Relaxed structures from a DFT study of these cases:
- interstitial F in TiN (Fm-3m)
- a neutral N vacancy in TiN (Fm-3m)
- F trapped at a vacancy of N in TiN (Fm-3m)
- a neutral Ti vacancy in TiN (Fm-3m)
- F trapped at a vacancy of Ti in TiN (Fm-3m)
- F migration by the interstitial mechanism in TiN (Fm-3m)

They can include metastable forms, forms that only their symmetry keeps from distorting, and reference structures, such as a clean host or a free molecule. Many lattices were held, and may come from another functional. Learned potentials proposed many of the starting structures, and made any amorphous part.

A supercell (1 F, 64 N and 64 Ti atoms), relaxed in r2SCAN:
129
Lattice="0 8.4819 8.4819 8.4819 0 8.4819 8.4819 8.4819 0" pbc="T T T"
N 1.95 1.95 1.952
N 4.405 4.405 1.962
N 6.38 6.38 2.116
N 8.463 8.464 2.118
F 3.173 3.176 3.174
N 6.363 4.242 4.242
Ti 8.481 4.241 4.242
N 4.241 6.361 4.242
Ti 6.371 6.371 4.242
N 8.485 6.358 4.243
Ti 10.602 6.363 4.244
Ti 4.241 8.482 4.242
N 6.357 8.485 4.243
Ti 8.47 8.471 4.242
N 10.601 8.479 4.244
Ti 6.362 10.602 4.244
N 8.477 10.601 4.244
Ti 4.322 4.319 4.321
Ti 10.518 10.52 4.325
N 4.406 1.963 4.404
N 1.96 4.405 4.405
N 6.38 2.116 6.38
N 4.242 4.242 6.362
Ti 6.371 4.242 6.372
N 8.485 4.242 6.358
Ti 10.602 4.243 6.364
N 2.115 6.38 6.38
Ti 4.241 6.37 6.37
N 6.367 6.367 6.368
Ti 8.479 6.365 6.365
N 10.6 6.358 6.359
N 4.242 8.485 6.359
Ti 6.364 8.478 6.365
N 8.476 8.477 6.366
Ti 10.601 8.47 6.372
N 12.728 8.466 6.379
Ti 4.243 10.602 6.363
N 6.357 10.6 6.359
Ti 8.469 10.602 6.371
N 10.6 10.6 6.363
Ti 12.738 10.586 6.389
N 8.465 12.728 6.379
Ti 10.586 12.738 6.39
N 8.464 2.117 8.464
Ti 4.241 4.241 8.481
N 6.358 4.242 8.486
Ti 8.471 4.242 8.471
N 10.601 4.244 8.479
N 4.242 6.358 8.486
Ti 6.364 6.364 8.479
N 8.476 6.366 8.477
Ti 10.602 6.371 8.471
N 12.728 6.379 8.466
N 2.117 8.464 8.465
Ti 4.242 8.472 8.472
N 6.366 8.477 8.477
Ti 8.478 8.479 8.479
N 10.601 8.486 8.486
Ti 12.725 8.492 8.49
N 14.841 8.483 8.483
N 4.243 10.601 8.48
Ti 6.37 10.602 8.471
N 8.485 10.601 8.486
Ti 10.601 10.602 8.479
N 12.722 10.604 8.494
Ti 14.835 10.601 8.491
N 6.379 12.728 8.466
Ti 8.49 12.725 8.491
N 10.604 12.723 8.494
N 8.483 14.841 8.484
Ti 10.601 14.835 8.491
Ti 10.519 4.327 10.521
Ti 4.327 10.518 10.524
Ti 6.362 4.244 10.602
N 8.478 4.244 10.602
Ti 4.243 6.363 10.603
N 6.358 6.358 10.601
Ti 8.47 6.372 10.602
N 10.6 6.363 10.601
Ti 12.737 6.39 10.588
N 4.243 8.478 10.602
Ti 6.372 8.469 10.602
N 8.486 8.486 10.602
Ti 10.601 8.478 10.602
N 12.722 8.494 10.605
Ti 14.835 8.49 10.6
N 6.364 10.6 10.601
Ti 8.479 10.601 10.602
N 10.603 10.604 10.604
Ti 12.725 10.599 10.6
N 14.831 10.604 10.604
Ti 16.935 10.589 10.59
Ti 6.391 12.739 10.586
N 8.494 12.722 10.605
Ti 10.599 12.725 10.599
N 12.722 12.723 10.602
Ti 8.491 14.836 10.601
N 10.604 14.831 10.604
Ti 10.589 16.936 10.59
N 8.465 6.379 12.729
Ti 10.586 6.39 12.738
N 6.379 8.466 12.729
Ti 8.49 8.491 12.726
N 10.604 8.494 12.723
Ti 6.392 10.587 12.737
N 8.495 10.604 12.723
Ti 10.599 10.599 12.725
N 12.722 10.602 12.724
N 10.602 12.723 12.723
Ti 12.726 12.726 12.727
N 14.832 12.721 12.722
Ti 16.936 12.739 12.74
N 12.72 14.833 12.721
Ti 14.836 14.837 12.726
Ti 12.739 16.938 12.74
N 8.483 8.483 14.841
Ti 10.6 8.49 14.836
Ti 8.49 10.601 14.836
N 10.604 10.604 14.832
N 12.721 12.721 14.834
Ti 14.836 12.726 14.838
Ti 12.725 14.838 14.837
N 14.842 14.842 14.843
Ti 16.957 14.852 14.852
Ti 14.852 16.957 14.853
Ti 10.59 10.59 16.939
Ti 12.739 12.738 16.939
Ti 14.851 14.852 16.958
Ti 16.956 16.956 16.956

A supercell (1 F, 63 N and 64 Ti atoms), relaxed in r2SCAN:
128
Lattice="0 8.4819 8.4819 8.4819 0 8.4819 8.4819 8.4819 0" pbc="T T T"
Ti 0.011 0.011 0.012
Ti 4.229 4.229 0.01
F 2.121 2.12 2.121
N 4.223 4.223 2.119
Ti 6.358 4.262 2.119
Ti 4.262 6.358 2.119
N 6.361 6.361 2.121
Ti 8.46 6.364 2.123
Ti 6.364 8.46 2.123
N 8.499 8.499 2.121
Ti 4.228 0.01 4.23
N 4.223 2.12 4.224
Ti 0.01 4.229 4.23
N 2.119 4.223 4.224
Ti 4.229 4.229 4.23
N 6.364 4.242 4.243
N 4.242 6.364 4.243
N 8.479 6.359 4.243
N 6.359 8.479 4.243
Ti 8.494 8.494 4.231
N 10.602 8.497 4.226
N 8.497 10.602 4.226
Ti 6.358 2.118 4.262
Ti 2.118 6.359 4.262
Ti 6.361 6.361 4.253
Ti 10.603 6.359 4.26
Ti 6.358 10.602 4.26
Ti 10.604 10.604 4.428
Ti 4.262 2.119 6.359
N 6.361 2.12 6.362
Ti 8.46 2.122 6.364
N 4.242 4.242 6.364
N 8.479 4.242 6.36
Ti 2.118 4.262 6.359
Ti 6.361 4.253 6.362
Ti 10.602 4.26 6.359
N 2.12 6.361 6.362
Ti 4.253 6.361 6.362
N 6.361 6.361 6.362
Ti 8.47 6.36 6.361
N 10.602 6.361 6.362
Ti 2.122 8.46 6.364
N 4.242 8.479 6.36
Ti 6.36 8.47 6.361
N 8.48 8.48 6.362
Ti 10.601 8.462 6.364
N 12.725 8.48 6.364
Ti 4.26 10.603 6.359
N 6.361 10.602 6.362
Ti 8.462 10.602 6.364
N 10.602 10.602 6.395
N 8.48 12.725 6.363
Ti 6.364 2.122 8.461
N 8.499 2.121 8.5
N 6.359 4.242 8.48
Ti 8.493 4.23 8.494
N 10.602 4.225 8.498
Ti 2.122 6.364 8.461
N 4.242 6.359 8.48
Ti 6.36 6.36 8.471
N 8.48 6.361 8.48
Ti 10.601 6.364 8.463
N 12.725 6.363 8.48
N 2.12 8.499 8.5
Ti 4.23 8.493 8.494
N 6.361 8.48 8.48
Ti 8.491 8.491 8.49
N 10.604 8.482 8.482
Ti 12.713 8.491 8.491
N 14.84 8.48 8.48
N 4.225 10.602 8.498
Ti 6.364 10.601 8.463
N 8.482 10.604 8.482
Ti 10.599 10.599 8.453
N 12.722 10.602 8.483
N 6.363 12.725 8.48
Ti 8.491 12.714 8.491
N 10.602 12.722 8.483
Ti 12.713 12.713 8.491
N 8.48 14.841 8.48
N 8.497 4.225 10.602
Ti 6.358 4.26 10.603
Ti 10.604 4.427 10.604
Ti 4.26 6.358 10.603
N 6.361 6.361 10.603
Ti 8.462 6.364 10.602
N 10.602 6.394 10.603
N 4.225 8.497 10.603
Ti 6.364 8.462 10.602
N 8.482 8.482 10.605
Ti 10.599 8.452 10.6
N 12.722 8.482 10.603
Ti 4.427 10.604 10.605
N 6.394 10.602 10.603
Ti 8.452 10.6 10.6
N 10.602 10.602 10.603
Ti 12.753 10.605 10.606
N 14.81 10.602 10.603
Ti 16.777 10.6 10.601
N 8.482 12.722 10.603
N 12.722 12.722 10.601
Ti 10.605 12.752 10.606
N 10.602 14.809 10.603
Ti 10.6 16.778 10.601
N 8.48 6.363 12.725
N 6.363 8.48 12.725
Ti 8.491 8.491 12.715
N 10.602 8.482 12.722
Ti 12.713 8.491 12.714
N 8.482 10.602 12.723
N 12.722 10.6 12.723
Ti 8.49 12.713 12.714
N 10.6 12.722 12.723
Ti 12.713 12.714 12.715
N 14.843 12.724 12.725
N 12.724 14.843 12.725
Ti 14.844 14.845 12.734
Ti 10.605 10.605 12.752
N 8.48 8.48 14.841
N 10.602 10.602 14.81
N 12.724 12.724 14.844
Ti 14.844 12.734 14.845
Ti 12.734 14.844 14.845
N 14.843 14.843 14.844
Ti 16.951 14.843 14.844
Ti 14.843 16.951 14.844
Ti 10.6 10.601 16.778
Ti 14.843 14.844 16.952

A supercell (1 F, 64 N and 63 Ti atoms), relaxed in r2SCAN:
128
Lattice="0 8.4819 8.4819 8.4819 0 8.4819 8.4819 8.4819 0" pbc="T T T"
Ti 4.237 4.244 0.006
Ti 0.004 2.063 2.062
N 2.124 2.129 2.129
Ti 4.249 2.124 2.124
N 4.238 4.244 2.123
Ti 6.354 4.229 2.127
N 6.351 6.356 2.129
Ti 8.469 6.391 2.102
Ti 6.416 8.475 2.064
Ti 10.568 8.494 2.105
N 8.494 8.471 2.178
Ti 4.236 0.006 4.243
N 4.238 2.124 4.244
Ti 6.354 2.128 4.228
Ti 4.236 4.243 4.242
N 6.359 4.245 4.244
Ti 8.475 4.239 4.238
Ti 6.354 6.361 4.246
N 8.478 6.36 4.239
N 6.363 8.481 4.23
N 10.603 8.484 4.237
Ti 6.362 10.599 4.237
N 8.48 10.601 4.229
Ti 10.601 10.607 4.248
N 2.112 4.251 4.25
N 4.232 6.37 4.251
Ti 8.479 8.485 4.278
Ti 6.377 8.477 6.349
Ti 4.233 2.129 6.364
N 6.351 2.129 6.355
Ti 8.469 2.102 6.391
Ti 6.354 4.246 6.36
N 8.478 4.239 6.36
N 4.232 4.252 6.37
N 2.094 6.385 6.385
Ti 4.228 6.378 6.378
N 6.356 6.361 6.361
Ti 8.478 6.354 6.354
N 10.602 6.361 6.361
N 4.216 8.487 6.362
N 8.491 8.471 6.365
Ti 10.61 8.486 6.352
N 12.725 8.485 6.36
Ti 14.858 8.494 6.394
Ti 4.238 10.593 6.363
N 6.363 10.601 6.352
Ti 8.486 10.583 6.351
N 10.601 10.608 6.361
Ti 6.373 12.728 6.364
N 8.476 12.748 6.361
Ti 10.584 12.734 6.381
F 0.598 7.888 7.888
Ti 6.416 2.065 8.475
Ti 10.568 2.106 8.493
N 8.494 2.178 8.47
N 6.363 4.23 8.481
N 10.603 4.238 8.483
Ti 8.479 4.278 8.485
Ti 6.377 6.35 8.476
N 4.216 6.362 8.487
N 8.491 6.365 8.471
Ti 10.61 6.352 8.486
N 12.725 6.36 8.485
Ti 14.858 6.394 8.494
Ti 4.356 8.487 8.487
N 6.412 8.471 8.471
Ti 8.489 8.475 8.475
N 10.598 8.473 8.472
Ti 12.685 8.483 8.482
N 14.787 8.47 8.469
N 8.493 10.55 8.469
N 4.267 10.622 8.485
Ti 6.376 10.587 8.474
Ti 10.613 10.587 8.476
N 12.732 10.6 8.481
Ti 8.476 12.606 8.491
N 6.341 12.695 8.485
N 10.6 12.747 8.486
Ti 12.724 12.722 8.49
Ti 10.487 14.957 8.503
N 2.447 8.598 8.598
N 8.367 14.519 8.591
N 8.493 8.47 10.549
Ti 6.362 4.236 10.598
N 8.481 4.229 10.601
Ti 10.601 4.248 10.607
Ti 4.239 6.363 10.592
N 6.363 6.353 10.601
Ti 8.485 6.351 10.583
N 10.601 6.361 10.608
Ti 12.715 6.364 10.611
N 4.268 8.486 10.621
Ti 6.376 8.475 10.587
Ti 10.614 8.476 10.587
N 12.732 8.481 10.599
N 6.365 10.597 10.597
Ti 8.49 10.591 10.59
N 10.611 10.599 10.598
Ti 12.729 10.599 10.599
N 14.851 10.595 10.594
N 8.478 12.698 10.619
Ti 10.602 12.727 10.592
N 12.722 12.721 10.6
N 10.591 14.854 10.602
Ti 8.476 8.491 12.605
Ti 6.373 6.364 12.727
N 8.476 6.361 12.748
Ti 10.584 6.381 12.734
N 6.341 8.486 12.694
N 10.6 8.487 12.747
Ti 12.724 8.49 12.722
N 8.478 10.62 12.697
Ti 10.602 10.592 12.727
N 12.722 10.6 12.721
N 10.601 12.721 12.721
Ti 12.731 12.717 12.717
N 14.844 12.721 12.72
Ti 16.954 12.722 12.721
Ti 10.599 14.844 12.716
N 12.723 14.845 12.721
N 8.367 8.59 14.518
Ti 10.599 12.716 14.843
N 12.723 12.721 14.845
Ti 12.728 14.843 14.842
N 10.591 10.603 14.854
N 14.843 14.853 14.853
Ti 10.486 8.503 14.956
Ti 16.94 14.962 14.962
